Relaxed point defects in KPdAs2 (P2/m)

Each is one defect in a periodic cell, named by the atoms that it adds and removes. Nearby atoms may have rearranged, and its site needn't be the most stable one. Unless it was free, the lattice is the bulk crystal's, which may come from another functional.

One interstitial H atom (As16HK8Pd8), relaxed in r2SCAN+rVV10 with the lattice free:
33
Lattice="-6.9154 0 -5.7388 -5.6298 -8.3446 -11.5578 0 -16.6893 -0.0001" pbc="T T T"
K -12.535 -24.972 -17.283
K -12.535 -12.509 -17.283
As -10.285 -10.396 -15.309
As -10.005 -22.962 -15.141
As -10.005 -14.519 -15.141
Pd -11.049 -20.834 -14.416
Pd -11.049 -16.648 -14.416
H -9.018 -10.396 -12.468
K -9.667 -20.805 -11.502
K -9.667 -16.676 -11.502
As -7.012 -18.741 -9.464
As -7.304 -10.396 -9.513
As -7.187 -14.664 -9.353
As -7.187 -6.128 -9.353
Pd -8.294 -16.749 -8.584
Pd -8.285 -12.526 -8.646
Pd -4.284 -12.495 -8.626
Pd -8.285 -8.266 -8.646
Pd -4.284 -8.297 -8.626
Pd -8.294 -4.043 -8.584
As -5.187 -18.741 -7.885
As -5.398 -10.396 -7.94
As -5.24 -14.621 -7.818
As -5.24 -6.171 -7.818
K -6.865 -12.508 -5.753
K -6.865 -8.284 -5.753
K -2.854 -12.624 -5.74
K -2.854 -8.167 -5.74
As -4.343 -10.396 -3.672
As -2.671 -2.051 -2.282
As -2.425 -14.616 -2.054
As -2.415 -10.396 -2.135
As -2.425 -6.176 -2.054
